Relaxed structures: Cmcm ZrSi2(010) on I-42d AgAlSe2(103)

9 cells of ZrSi2(010) on 2 of AgAlSe2(103), with [001] along [3-1-1]; the film is strained by +4.6% and −1.3% in the plane and −1.1% along its normal. The learned potential PET-MAD placed the film on the substrate, for up to three pairs of terminations. DFT then relaxed up to 6 Å on each side of the interface, with the rest of the substrate held and the rest of the film rigid, and the same atoms of each slab alone.

The interface (24 Ag, 24 Al, 48 Se, 72 Si and 36 Zr atoms), relaxed in r2SCAN+rVV10:
204
Lattice="2.9881 10.4845 0 -11.9522 0 0 0 0 46.08" pbc="T T F"
Se -7.614 8.94 6.862
Se -1.638 8.94 6.862
Se -7.254 5.257 7.979
Se -1.278 5.257 7.979
Al -6.555 7.537 8.227
Al -0.579 7.537 8.227
Se -7.389 1.524 9.118
Se -1.413 1.524 9.118
Ag -8.528 9.796 9.062
Ag -2.552 9.796 9.062
Al -6.313 3.574 9.293
Al -0.337 3.574 9.293
Se -4.732 7.983 9.698
Se 1.244 7.983 9.698
Ag -8.847 6.109 9.928
Ag -2.87 6.109 9.928
Se -10.267 3.844 10.419
Se -4.291 3.844 10.419
Al -8.928 1.856 10.883
Al -2.952 1.856 10.883
Se -7.299 10.432 11.303
Se -1.323 10.432 11.303
Al -5.956 8.47 11.671
Al 0.02 8.47 11.671
Se -7.469 6.664 12.158
Se -1.493 6.664 12.158
Ag -5.96 4.475 12.372
Ag 0.016 4.475 12.372
Se -7.688 2.513 12.843
Se -1.712 2.513 12.843
Ag -5.976 0.531 13.231
Ag 0 0.531 13.231
Se -4.482 8.847 13.505
Se 1.494 8.847 13.505
Al -8.964 7.05 14.005
Al -2.988 7.05 14.005
Se -10.24 5.068 14.393
Se -4.264 5.068 14.393
Al -8.964 3.086 14.78
Al -2.988 3.086 14.78
Se -10.458 1.289 15.281
Se -4.482 1.289 15.281
Ag -5.976 9.605 15.555
Ag 0 9.605 15.555
Se -7.688 7.623 15.943
Se -1.712 7.623 15.943
Ag -5.976 5.64 16.33
Ag 0 5.64 16.33
Se -7.47 3.472 16.604
Se -1.494 3.472 16.604
Al -5.976 1.675 17.105
Al 0 1.675 17.105
Se -4.264 10.178 17.492
Se 1.712 10.178 17.492
Al -8.964 8.195 17.88
Al -2.988 8.195 17.88
Se -4.482 6.399 18.38
Se 1.494 6.399 18.38
Ag -8.964 4.23 18.655
Ag -2.988 4.23 18.655
Se -10.676 2.248 19.042
Se -4.7 2.248 19.042
Ag -8.964 0.265 19.429
Ag -2.988 0.265 19.429
Se -7.47 8.581 19.704
Se -1.494 8.581 19.704
Al -5.953 6.824 20.19
Al 0.051 6.794 20.265
Se -7.192 4.812 20.544
Se -1.293 4.833 20.669
Al -5.977 2.811 20.969
Al 0.022 2.848 20.968
Se -1.364 0.922 21.321
Se -7.398 0.936 21.371
Ag -8.865 9.214 21.956
Ag -2.644 9.403 22.011
Se -4.814 7.69 22.089
Se 1.243 7.361 22.279
Ag -8.785 5.605 22.396
Ag -3.139 5.654 22.489
Se -4.333 3.24 22.667
Se -10.276 3.318 22.667
Al -2.907 1.343 23.076
Al -8.874 1.446 23.203
Se -7.425 10.233 23.998
Al -6.105 8.193 24.145
Se -1.183 10.159 24.115
Ag -0.092 4.136 24.527
Se -1.565 6.709 24.47
Se -7.695 6.517 24.675
Ag 1.315 9.163 24.745
Se -7.113 1.394 24.769
Se -1.348 1.876 24.775
Al 0.886 6.496 24.756
Ag -4.624 4.69 24.876
Ag -3.884 7.632 25.095
Zr -11.505 0.586 26.637
Zr -1.169 8.675 26.603
Zr -3.174 1.718 26.787
Zr -2.128 5.261 26.765
Zr -9.386 7.493 26.829
Zr -4.832 9.979 26.779
Zr -6.837 2.891 26.908
Zr -10.49 4.151 26.938
Zr -5.895 6.45 26.856
Si -9.243 1.804 27.409
Si -4.476 4.064 27.366
Si -7.155 8.802 27.435
Si 1.162 9.851 27.353
Si -5.459 0.552 27.48
Si -0.837 2.953 27.516
Si -8.144 5.191 27.508
Si 0.172 6.423 27.492
Si -3.498 7.587 27.564
Si -9.646 0.031 29.001
Si -1.354 1.146 28.96
Si -4.981 2.356 29.038
Si -4.001 5.777 29.021
Si -7.642 7.002 29.025
Si 0.629 8.194 29.001
Si -8.674 3.488 29.09
Si -0.354 4.677 29.086
Si -2.997 9.332 29.063
Zr -3.679 0.013 29.814
Zr -7.322 1.166 29.825
Zr -10.987 2.32 29.833
Zr -9.979 5.855 29.843
Zr -1.682 7.004 29.819
Zr -5.317 8.158 29.817
Zr -8.979 9.336 29.801
Zr -2.671 3.495 29.852
Zr -6.321 4.661 29.852
Si -5.496 0.588 31.931
Si -9.148 1.753 31.931
Si -0.848 2.918 31.931
Si -4.5 4.083 31.931
Si -8.152 5.248 31.931
Si 0.148 6.412 31.931
Si -3.504 7.577 31.931
Si -7.156 8.742 31.931
Si 1.144 9.907 31.931
Si -11.476 0.591 31.955
Si -3.175 1.756 31.955
Si -6.827 2.921 31.955
Si -10.48 4.085 31.955
Si -2.179 5.25 31.955
Si -5.832 6.415 31.955
Si -9.484 7.58 31.955
Si -1.183 8.745 31.955
Si -4.835 9.91 31.955
Zr -9.651 0.007 34.066
Zr -1.351 1.172 34.066
Zr -5.003 2.337 34.066
Zr -8.655 3.502 34.066
Zr -0.355 4.667 34.066
Zr -4.007 5.832 34.066
Zr -7.659 6.997 34.066
Zr 0.641 8.162 34.066
Zr -3.011 9.327 34.066
Si -3.674 0.006 34.825
Si -7.326 1.171 34.825
Si -10.978 2.336 34.825
Si -2.678 3.501 34.825
Si -6.33 4.666 34.825
Si -9.982 5.831 34.825
Si -1.682 6.996 34.825
Si -5.334 8.161 34.825
Si -8.986 9.326 34.825
Si -11.477 0.589 36.402
Si -3.177 1.754 36.402
Si -6.829 2.919 36.402
Si -10.481 4.084 36.402
Si -2.181 5.249 36.402
Si -5.833 6.414 36.402
Si -9.485 7.579 36.402
Si -1.185 8.744 36.402
Si -4.837 9.909 36.402
Zr -5.5 0.589 37.093
Zr -9.152 1.754 37.093
Zr -0.852 2.919 37.093
Zr -4.504 4.084 37.093
Zr -8.156 5.249 37.093
Zr 0.144 6.414 37.093
Zr -3.508 7.579 37.093
Zr -7.16 8.744 37.093
Zr 1.14 9.909 37.093
Si -3.676 0.013 39.235
Si -7.328 1.178 39.235
Si -10.98 2.343 39.235
Si -2.68 3.508 39.235
Si -6.332 4.673 39.235
Si -9.984 5.838 39.235
Si -1.684 7.003 39.235
Si -5.336 8.168 39.235
Si -8.988 9.333 39.235
Si -9.639 0.005 39.261
Si -1.339 1.17 39.261
Si -4.991 2.335 39.261
Si -8.643 3.499 39.261
Si -0.343 4.664 39.261
Si -3.995 5.829 39.261
Si -7.647 6.994 39.261
Si 0.654 8.159 39.261
Si -2.999 9.324 39.261

The strained slab of Cmcm ZrSi2(010) alone (72 Si and 36 Zr atoms), relaxed in r2SCAN+rVV10:
108
Lattice="2.9881 10.4845 0 -11.9522 0 0 0 0 25.6" pbc="T T F"
Zr -11.466 0.619 6.63
Zr -3.166 1.784 6.63
Zr -6.818 2.949 6.63
Zr -10.47 4.114 6.63
Zr -2.17 5.279 6.63
Zr -5.822 6.444 6.63
Zr -9.474 7.609 6.63
Zr -1.174 8.774 6.63
Zr -4.826 9.938 6.63
Si -5.49 0.619 6.891
Si -9.142 1.784 6.891
Si -0.842 2.949 6.891
Si -4.494 4.114 6.891
Si -8.146 5.279 6.891
Si 0.154 6.444 6.891
Si -3.498 7.609 6.891
Si -7.15 8.773 6.891
Si 1.15 9.938 6.891
Si -9.639 0.036 8.644
Si -1.339 1.201 8.644
Si -4.991 2.366 8.644
Si -8.643 3.531 8.644
Si -0.343 4.696 8.644
Si -3.995 5.861 8.644
Si -7.647 7.026 8.644
Si 0.653 8.191 8.644
Si -2.999 9.356 8.644
Zr -3.663 0.036 9.517
Zr -7.315 1.201 9.517
Zr -10.967 2.366 9.517
Zr -2.667 3.531 9.517
Zr -6.319 4.696 9.517
Zr -9.971 5.861 9.517
Zr -1.671 7.026 9.517
Zr -5.323 8.191 9.517
Zr -8.975 9.355 9.517
Si -11.465 0.62 11.633
Si -5.486 0.617 11.608
Si -9.138 1.782 11.608
Si -3.165 1.785 11.633
Si -6.817 2.95 11.633
Si -0.838 2.947 11.608
Si -10.469 4.114 11.633
Si -4.49 4.112 11.608
Si -8.142 5.277 11.608
Si -2.169 5.279 11.633
Si -5.821 6.444 11.633
Si 0.158 6.441 11.608
Si -9.473 7.609 11.633
Si -3.494 7.607 11.608
Si -7.146 8.771 11.608
Si -1.173 8.774 11.633
Si -4.825 9.939 11.633
Si 1.154 9.936 11.608
Zr -9.641 0.036 13.744
Zr -1.341 1.201 13.744
Zr -4.993 2.366 13.744
Zr -8.645 3.531 13.744
Zr -0.345 4.696 13.744
Zr -3.997 5.861 13.744
Zr -7.649 7.026 13.744
Zr 0.651 8.191 13.744
Zr -3.001 9.356 13.744
Si -3.664 0.035 14.503
Si -7.316 1.2 14.503
Si -10.968 2.365 14.503
Si -2.668 3.53 14.503
Si -6.32 4.695 14.503
Si -9.972 5.86 14.503
Si -1.672 7.025 14.503
Si -5.324 8.19 14.503
Si -8.976 9.355 14.503
Si -11.467 0.618 16.08
Si -3.167 1.783 16.08
Si -6.819 2.948 16.08
Si -10.471 4.113 16.08
Si -2.171 5.278 16.08
Si -5.823 6.443 16.08
Si -9.475 7.608 16.08
Si -1.175 8.773 16.08
Si -4.827 9.938 16.08
Zr -5.49 0.618 16.77
Zr -9.142 1.783 16.77
Zr -0.842 2.948 16.77
Zr -4.494 4.113 16.77
Zr -8.146 5.278 16.77
Zr 0.154 6.443 16.77
Zr -3.498 7.608 16.77
Zr -7.15 8.773 16.77
Zr 1.15 9.938 16.77
Si -9.628 0.034 18.939
Si -3.666 0.042 18.913
Si -7.318 1.207 18.913
Si -1.328 1.199 18.939
Si -10.97 2.372 18.913
Si -4.98 2.364 18.939
Si -8.632 3.529 18.939
Si -2.67 3.537 18.913
Si -6.322 4.702 18.913
Si -0.332 4.693 18.939
Si -9.974 5.867 18.913
Si -3.984 5.858 18.939
Si -7.636 7.023 18.939
Si -1.674 7.032 18.913
Si -5.326 8.197 18.913
Si 0.664 8.188 18.939
Si -8.978 9.362 18.913
Si -2.988 9.353 18.939

The interface (24 Ag, 24 Al, 48 Se, 72 Si and 36 Zr atoms), relaxed in r2SCAN+rVV10:
204
Lattice="2.9881 10.4845 0 -11.9522 0 0 0 0 46.08" pbc="T T F"
Se -5.026 7.962 7.097
Se 0.95 7.962 7.097
Se -10.486 3.709 7.552
Se -4.51 3.709 7.552
Ag -9.166 9.402 7.884
Ag -3.19 9.402 7.884
Ag -9.549 6.085 8.205
Ag -3.573 6.085 8.205
Al -9.44 2.252 8.915
Al -3.464 2.252 8.915
Se -10.179 0.008 8.968
Se -4.203 0.008 8.968
Al -5.909 8.403 9.199
Al 0.067 8.403 9.199
Ag -5.674 4.455 9.774
Ag 0.302 4.455 9.774
Se -7.435 6.587 9.757
Se -1.458 6.587 9.757
Se -7.652 2.586 10.424
Se -1.676 2.586 10.424
Ag -6.054 0.482 10.835
Ag -0.078 0.482 10.835
Se -4.503 8.781 11.132
Se 1.474 8.781 11.132
Al -8.924 7.006 11.577
Al -2.948 7.006 11.577
Se -10.269 5.048 11.977
Se -4.293 5.048 11.977
Al -8.964 3.086 12.372
Al -2.988 3.086 12.372
Se -10.458 1.289 12.872
Se -4.482 1.289 12.872
Ag -5.976 9.605 13.147
Ag 0 9.605 13.147
Se -7.688 7.623 13.534
Se -1.712 7.623 13.534
Ag -5.976 5.64 13.921
Ag 0 5.64 13.921
Se -7.47 3.472 14.196
Se -1.494 3.472 14.196
Al -5.976 1.675 14.696
Al 0 1.675 14.696
Se -4.264 10.178 15.084
Se 1.712 10.178 15.084
Al -8.964 8.195 15.471
Al -2.988 8.195 15.471
Se -4.482 6.399 15.972
Se 1.494 6.399 15.972
Ag -8.964 4.23 16.246
Ag -2.988 4.23 16.246
Se -10.676 2.248 16.633
Se -4.7 2.248 16.633
Ag -8.964 0.265 17.021
Ag -2.988 0.265 17.021
Se -7.47 8.581 17.295
Se -1.494 8.581 17.295
Al -5.976 6.785 17.796
Al 0 6.785 17.796
Se -7.252 4.803 18.183
Se -1.276 4.803 18.183
Al -5.976 2.82 18.571
Al 0 2.82 18.571
Se -7.47 1.024 19.071
Se -1.494 1.024 19.071
Ag -8.964 9.34 19.346
Ag -2.988 9.34 19.346
Se 1.311 7.31 19.767
Se -4.757 7.389 19.802
Ag -3.092 5.367 20.017
Ag -8.847 5.344 20.22
Se -4.521 3.209 20.445
Se -10.509 3.27 20.452
Al -9.045 1.436 20.82
Al -2.975 1.432 20.854
Se -1.165 9.852 21.118
Se -7.327 9.982 21.345
Al -0.147 7.753 21.615
Al -6.031 8.039 21.759
Se -1.583 5.937 22.089
Se -7.349 2.034 22.395
Ag -6.04 4.404 22.444
Se -7.704 6.459 22.373
Se -1.482 1.932 22.638
Ag -3.31 10.112 22.568
Ag 0.249 4.127 22.853
Se -4.476 8.126 23.697
Se 0.633 8.015 23.906
Ag 2.209 10.187 23.98
Al -2.56 6.527 24.289
Al -8.91 7.545 24.292
Al -3 2.276 24.417
Se -4.021 4.506 24.354
Se -10.372 0.813 24.521
Al -8.271 2.245 24.527
Se -9.631 4.349 24.49
Se -4.714 0.685 24.558
Zr -0.721 7.238 26.46
Zr -4.404 8.38 26.512
Zr -8.056 9.626 26.526
Zr -2.803 0.274 26.587
Zr -10.095 2.572 26.639
Zr -1.839 3.811 26.598
Zr -6.343 1.403 26.67
Zr -5.366 4.893 26.699
Zr -9.055 5.977 26.684
Si -6.723 7.213 27.141
Si -8.664 0.22 27.181
Si -0.504 1.448 27.239
Si -7.675 3.69 27.187
Si 0.49 4.916 27.216
Si -3.074 6.139 27.155
Si 1.599 8.414 27.191
Si -2.084 9.497 27.187
Si -4.08 2.595 27.34
Si -4.583 0.781 28.803
Si -8.22 1.982 28.803
Si 0.044 3.17 28.847
Si -3.573 4.367 28.83
Si -7.231 5.486 28.818
Si 1.056 6.669 28.779
Si -2.595 7.811 28.779
Si -6.223 8.964 28.75
Si 2.064 10.135 28.813
Zr -10.56 0.823 29.586
Zr -2.26 1.987 29.598
Zr -5.899 3.152 29.622
Zr -9.575 4.325 29.6
Zr -1.246 5.489 29.59
Zr -4.924 6.668 29.609
Zr -8.566 7.829 29.6
Zr -0.249 8.958 29.585
Zr -3.932 10.136 29.609
Si -8.728 0.242 31.702
Si -2.755 0.245 31.726
Si -6.407 1.41 31.726
Si -0.428 1.407 31.702
Si -10.06 2.575 31.726
Si -4.08 2.572 31.702
Si -7.732 3.737 31.702
Si -1.759 3.74 31.726
Si -5.412 4.905 31.726
Si 0.568 4.902 31.702
Si -9.064 6.07 31.726
Si -3.084 6.067 31.702
Si -6.736 7.232 31.702
Si -0.763 7.234 31.726
Si -4.415 8.399 31.726
Si 1.564 8.397 31.702
Si -8.067 9.564 31.726
Si -2.088 9.562 31.702
Zr -4.583 0.827 33.837
Zr -8.235 1.991 33.837
Zr 0.065 3.156 33.837
Zr -3.587 4.321 33.837
Zr -7.239 5.486 33.837
Zr 1.061 6.651 33.837
Zr -2.591 7.816 33.837
Zr -6.243 8.981 33.837
Zr 2.057 10.146 33.837
Si -10.558 0.826 34.596
Si -2.258 1.99 34.596
Si -5.91 3.155 34.596
Si -9.562 4.32 34.596
Si -1.262 5.485 34.596
Si -4.914 6.65 34.596
Si -8.566 7.815 34.596
Si -0.266 8.98 34.596
Si -3.918 10.145 34.596
Si -2.757 0.244 36.173
Si -6.409 1.409 36.173
Si -10.061 2.574 36.173
Si -1.761 3.738 36.173
Si -5.413 4.903 36.173
Si -9.065 6.068 36.173
Si -0.765 7.233 36.173
Si -4.417 8.398 36.173
Si -8.069 9.563 36.173
Zr -8.732 0.243 36.863
Zr -0.432 1.408 36.863
Zr -4.084 2.573 36.863
Zr -7.736 3.738 36.863
Zr 0.564 4.903 36.863
Zr -3.088 6.068 36.863
Zr -6.74 7.233 36.863
Zr 1.56 8.398 36.863
Zr -2.092 9.563 36.863
Si -10.56 0.832 39.006
Si -4.571 0.824 39.032
Si -8.223 1.989 39.032
Si -2.26 1.997 39.006
Si -5.912 3.162 39.006
Si 0.078 3.154 39.032
Si -9.564 4.327 39.006
Si -3.575 4.319 39.032
Si -7.227 5.484 39.032
Si -1.264 5.492 39.006
Si 1.074 6.649 39.032
Si -4.916 6.657 39.006
Si -8.568 7.822 39.006
Si -2.579 7.814 39.032
Si -6.231 8.979 39.032
Si -0.268 8.987 39.006
Si 2.07 10.143 39.032
Si -3.92 10.152 39.006

The interface (24 Ag, 24 Al, 48 Se, 72 Si and 36 Zr atoms), relaxed in r2SCAN+rVV10:
204
Lattice="2.9881 10.4845 0 -11.9522 0 0 0 0 46.08" pbc="T T F"
Se -7.614 8.94 6.824
Se -1.638 8.94 6.824
Se -7.254 5.257 7.941
Se -1.278 5.257 7.941
Al -6.555 7.537 8.189
Al -0.579 7.537 8.189
Ag -8.528 9.796 9.024
Ag -2.552 9.796 9.024
Se -7.389 1.524 9.08
Se -1.413 1.524 9.08
Al -6.313 3.574 9.255
Al -0.337 3.574 9.255
Se -4.732 7.983 9.66
Se 1.244 7.983 9.66
Ag -8.847 6.109 9.89
Ag -2.87 6.109 9.89
Se -10.267 3.844 10.382
Se -4.291 3.844 10.382
Al -8.928 1.856 10.845
Al -2.952 1.856 10.845
Se -7.299 10.432 11.265
Se -1.323 10.432 11.265
Al -5.956 8.47 11.634
Al 0.02 8.47 11.634
Se -7.469 6.664 12.12
Se -1.493 6.664 12.12
Ag -5.96 4.475 12.335
Ag 0.016 4.475 12.335
Se -7.688 2.513 12.805
Se -1.712 2.513 12.805
Ag -5.976 0.531 13.193
Ag 0 0.531 13.193
Se -4.482 8.847 13.467
Se 1.494 8.847 13.467
Al -8.964 7.05 13.968
Al -2.988 7.05 13.968
Se -10.24 5.068 14.355
Se -4.264 5.068 14.355
Al -8.964 3.086 14.742
Al -2.988 3.086 14.742
Se -10.458 1.289 15.243
Se -4.482 1.289 15.243
Ag -5.976 9.605 15.517
Ag 0 9.605 15.517
Se -7.688 7.623 15.905
Se -1.712 7.623 15.905
Ag -5.976 5.64 16.292
Ag 0 5.64 16.292
Se -7.47 3.472 16.567
Se -1.494 3.472 16.567
Al -5.976 1.675 17.067
Al 0 1.675 17.067
Se -4.264 10.178 17.454
Se 1.712 10.178 17.454
Al -8.964 8.195 17.842
Al -2.988 8.195 17.842
Se -4.482 6.399 18.342
Se 1.494 6.399 18.342
Ag -8.964 4.23 18.617
Ag -2.988 4.23 18.617
Se -10.676 2.248 19.004
Se -4.7 2.248 19.004
Ag -8.964 0.265 19.392
Ag -2.988 0.265 19.392
Se -7.47 8.581 19.666
Se -1.494 8.581 19.666
Al -5.927 6.806 20.21
Al 0.013 6.794 20.202
Se -7.275 4.846 20.572
Se -1.385 4.877 20.613
Al -0.11 2.888 20.84
Al -5.988 2.878 20.904
Se -7.344 0.956 21.335
Se -1.441 0.971 21.385
Ag -8.968 9.224 21.782
Ag -2.858 9.257 21.902
Se -4.58 7.29 22.153
Se 1.266 7.335 22.183
Se -10.469 3.332 22.533
Ag -8.817 5.568 22.626
Se -4.409 3.27 22.669
Al -9.087 1.441 22.864
Ag -2.732 5.51 22.902
Al -3.041 1.361 23.097
Se -7.116 9.884 23.525
Se -1.154 9.853 23.805
Al -5.544 8.112 24.236
Al 0.582 8.136 24.439
Se -7.118 6.168 24.57
Se -7.99 2.266 24.804
Se -0.935 6.02 24.827
Ag 2.486 9.96 24.784
Ag -3.534 10.454 24.85
Se -1.939 2.221 25.048
Ag -5.491 3.487 25.048
Ag 0.485 3.552 24.96
Si -4.109 8.482 26.238
Si -8.585 6.295 26.509
Si -9.61 2.787 26.56
Si -7.634 9.773 26.722
Si -2.33 0.42 26.802
Si -0.338 7.451 26.798
Si -4.946 5.13 26.934
Si -5.948 1.646 27.046
Zr 1.986 8.588 27.286
Zr -1.721 9.748 27.28
Zr -8.315 0.485 27.37
Zr -0.003 1.61 27.384
Zr -3.574 2.759 27.356
Si -1.275 3.992 27.447
Zr 1.045 5.165 27.376
Zr -2.628 6.295 27.357
Zr -6.343 7.429 27.379
Zr -7.335 3.985 27.461
Si -4.519 6.885 29.439
Si 0.145 9.199 29.422
Si -3.495 10.367 29.427
Si -10.1 1.017 29.453
Si -4.148 1.019 29.482
Si -7.819 2.204 29.513
Si -1.796 2.184 29.48
Si -5.497 3.389 29.454
Si 0.526 3.373 29.502
Si -3.151 4.538 29.52
Si -9.124 4.555 29.481
Si -6.809 5.714 29.529
Si -0.835 5.725 29.478
Si 1.527 6.856 29.505
Si -8.129 8.038 29.455
Si -2.181 8.039 29.471
Si -5.811 9.197 29.485
Si 2.509 10.337 29.492
Zr -2.318 0.46 31.618
Zr -5.971 1.625 31.618
Zr -9.623 2.79 31.618
Zr -1.322 3.955 31.618
Zr -4.975 5.12 31.618
Zr -8.627 6.285 31.618
Zr -0.326 7.45 31.618
Zr -3.979 8.615 31.618
Zr -7.631 9.78 31.618
Si -8.294 0.459 32.377
Si 0.006 1.624 32.377
Si -3.646 2.789 32.377
Si -7.298 3.954 32.377
Si 1.002 5.119 32.377
Si -2.65 6.284 32.377
Si -6.302 7.449 32.377
Si 1.998 8.614 32.377
Si -1.654 9.779 32.377
Si -4.141 1.041 33.932
Si -7.794 2.206 33.932
Si 0.507 3.371 33.932
Si -3.145 4.536 33.932
Si -6.797 5.701 33.932
Si 1.503 6.866 33.932
Si -2.149 8.031 33.932
Si -5.801 9.196 33.932
Si 2.499 10.361 33.932
Zr -10.118 1.043 34.694
Zr -1.818 2.208 34.694
Zr -5.47 3.373 34.694
Zr -9.122 4.538 34.694
Zr -0.822 5.703 34.694
Zr -4.474 6.868 34.694
Zr -8.126 8.033 34.694
Zr 0.174 9.198 34.694
Zr -3.478 10.363 34.694
Si -8.29 0.46 36.819
Si 0.01 1.625 36.819
Si -3.642 2.79 36.819
Si -7.294 3.955 36.819
Si 1.006 5.12 36.819
Si -2.646 6.285 36.819
Si -6.298 7.449 36.819
Si 2.002 8.614 36.819
Si -1.65 9.779 36.819
Si -2.316 0.46 36.858
Si -5.968 1.625 36.858
Si -9.62 2.789 36.858
Si -1.319 3.954 36.858
Si -4.971 5.119 36.858
Si -8.624 6.284 36.858
Si -0.323 7.449 36.858
Si -3.975 8.614 36.858
Si -7.628 9.779 36.858
Zr -4.144 1.04 38.938
Zr -7.796 2.205 38.938
Zr 0.504 3.369 38.938
Zr -3.148 4.535 38.938
Zr -6.8 5.699 38.938
Zr 1.5 6.864 38.938
Zr -2.152 8.029 38.938
Zr -5.804 9.194 38.938
Zr 2.496 10.359 38.938
Si -10.12 1.038 39.452
Si -1.82 2.203 39.452
Si -5.472 3.368 39.452
Si -9.124 4.533 39.452
Si -0.824 5.698 39.452
Si -4.476 6.863 39.452
Si -8.128 8.028 39.452
Si 0.172 9.193 39.452
Si -3.48 10.358 39.452

The strained slab of Cmcm ZrSi2(010) alone (72 Si and 36 Zr atoms), relaxed in r2SCAN+rVV10:
108
Lattice="2.9881 10.4845 0 -11.9522 0 0 0 0 25.6" pbc="T T F"
Si -2.296 0.471 6.55
Si -5.948 1.636 6.55
Si -9.601 2.801 6.55
Si -1.3 3.966 6.55
Si -4.952 5.131 6.55
Si -8.604 6.296 6.55
Si -0.304 7.461 6.55
Si -3.956 8.626 6.55
Si -7.608 9.791 6.55
Zr -8.273 0.471 7.037
Zr 0.028 1.636 7.037
Zr -3.624 2.801 7.037
Zr -7.277 3.966 7.037
Zr 1.024 5.131 7.037
Zr -2.628 6.296 7.037
Zr -6.281 7.461 7.037
Zr 2.02 8.626 7.037
Zr -1.632 9.791 7.037
Si -10.098 1.054 9.117
Si -1.798 2.219 9.117
Si -5.45 3.384 9.117
Si -9.102 4.548 9.117
Si -0.802 5.713 9.117
Si -4.454 6.878 9.117
Si -8.106 8.043 9.117
Si 0.194 9.208 9.117
Si -3.458 10.373 9.117
Si -4.122 1.054 9.158
Si -7.774 2.219 9.158
Si 0.526 3.383 9.158
Si -3.126 4.548 9.158
Si -6.778 5.713 9.158
Si 1.522 6.878 9.158
Si -2.13 8.043 9.158
Si -5.782 9.208 9.158
Si 2.518 10.373 9.158
Zr -2.296 0.471 11.264
Zr -5.948 1.636 11.264
Zr -9.6 2.801 11.264
Zr -1.3 3.966 11.264
Zr -4.952 5.131 11.264
Zr -8.604 6.296 11.264
Zr -0.304 7.461 11.264
Zr -3.956 8.626 11.264
Zr -7.608 9.791 11.264
Si -8.272 0.47 12.023
Si 0.028 1.635 12.023
Si -3.624 2.8 12.023
Si -7.276 3.965 12.023
Si 1.025 5.13 12.023
Si -2.628 6.295 12.023
Si -6.28 7.46 12.023
Si 2.021 8.625 12.023
Si -1.632 9.79 12.023
Si -4.119 1.052 13.577
Si -7.771 2.217 13.577
Si 0.529 3.382 13.577
Si -3.123 4.547 13.577
Si -6.775 5.712 13.577
Si 1.525 6.877 13.577
Si -2.127 8.042 13.577
Si -5.779 9.207 13.577
Si 2.521 10.372 13.577
Zr -10.096 1.055 14.34
Zr -1.796 2.22 14.34
Zr -5.448 3.385 14.34
Zr -9.1 4.55 14.34
Zr -0.8 5.715 14.34
Zr -4.452 6.88 14.34
Zr -8.104 8.044 14.34
Zr 0.196 9.209 14.34
Zr -3.456 10.374 14.34
Si -8.268 0.471 16.464
Si -2.293 0.471 16.503
Si -5.945 1.636 16.503
Si 0.033 1.636 16.464
Si -9.597 2.801 16.503
Si -3.62 2.801 16.464
Si -7.272 3.966 16.464
Si -1.297 3.966 16.503
Si -4.949 5.131 16.503
Si 1.028 5.131 16.464
Si -8.601 6.296 16.503
Si -2.624 6.296 16.464
Si -6.276 7.461 16.464
Si -0.301 7.461 16.503
Si -3.953 8.626 16.503
Si 2.025 8.626 16.464
Si -7.605 9.79 16.503
Si -1.627 9.791 16.464
Zr -4.122 1.051 18.584
Zr -7.774 2.216 18.584
Zr 0.526 3.381 18.584
Zr -3.126 4.546 18.584
Zr -6.778 5.711 18.584
Zr 1.522 6.876 18.584
Zr -2.13 8.041 18.584
Zr -5.782 9.206 18.584
Zr 2.518 10.37 18.584
Si -10.098 1.05 19.098
Si -1.798 2.215 19.098
Si -5.45 3.38 19.098
Si -9.102 4.545 19.098
Si -0.801 5.71 19.098
Si -4.454 6.875 19.098
Si -8.106 8.039 19.098
Si 0.195 9.204 19.098
Si -3.457 10.369 19.098
